Relaxed surfaces of GdCoSi3 (I4mm)

Miller indices refer to the conventional cell with roughly a = 4.1 Å, c = 9.6 Å. A slab's termination, or an adsorbate's site, needn't be the most stable one. Unless it was free, the lattice is the bulk crystal's, which may come from another functional.

A (001) slab with CH3 added as an adsorbate (CCo4Gd4H3Si12, net moment 0.4 μB), relaxed in RPBE with the first 10 atoms held:
24
Lattice="4.1052 4.1052 0 -4.1052 4.1052 0 0 0 23.5276" pbc="T T F"
Gd -2.053 2.053 6.642
Gd 2.053 2.053 6.642
Si 0 0 7.107
Si 0 4.105 7.107
Si 0 2.053 8.785
Si -2.053 4.105 8.785
Si 2.053 4.105 8.785
Si 0 6.158 8.785
Co -2.053 2.053 9.758
Co 2.053 2.053 9.758
Gd 0 4.114 11.26
Gd 0 8.198 11.256
Si -2.041 2.058 12.019
Si 2.042 2.058 12.019
Si -2.028 4.095 13.628
Si 2.027 4.095 13.628
Si 0 6.094 13.606
Si 0 2.036 13.657
Co -0.001 8.159 14.453
Co -0.001 4.049 14.622
C -0.006 3.484 16.524
H -0.905 2.927 16.814
H 0.89 2.922 16.816
H -0.003 4.473 17.016

A (001) slab with CH3 added as an adsorbate (CCo4Gd4H3Si12, net moment 0.2 μB), relaxed in RPBE with the first 10 atoms held:
24
Lattice="4.1052 4.1052 0 -4.1052 4.1052 0 0 0 23.5276" pbc="T T F"
Co 0 0 6.547
Co 0 4.105 6.547
Si 0 2.053 7.411
Si -2.053 4.105 7.411
Si 2.053 4.105 7.411
Si 0 6.158 7.411
Si -2.053 2.053 9.029
Si 2.053 2.053 9.029
Gd 0 0 9.758
Gd 0 4.105 9.758
Co 2.053 2.08 11.28
Co 2.053 6.13 11.28
Si 0 2.054 12.235
Si -2.051 4.105 12.22
Si 2.051 4.105 12.233
Si 0 6.156 12.235
Si -3.965 4.105 13.855
Si -0.142 4.105 13.859
Gd 2.051 2.262 14.496
Gd 2.051 5.948 14.496
C 1.964 4.105 16.477
H 1.379 3.25 16.883
H 1.379 4.961 16.883
H 2.928 4.105 17.016
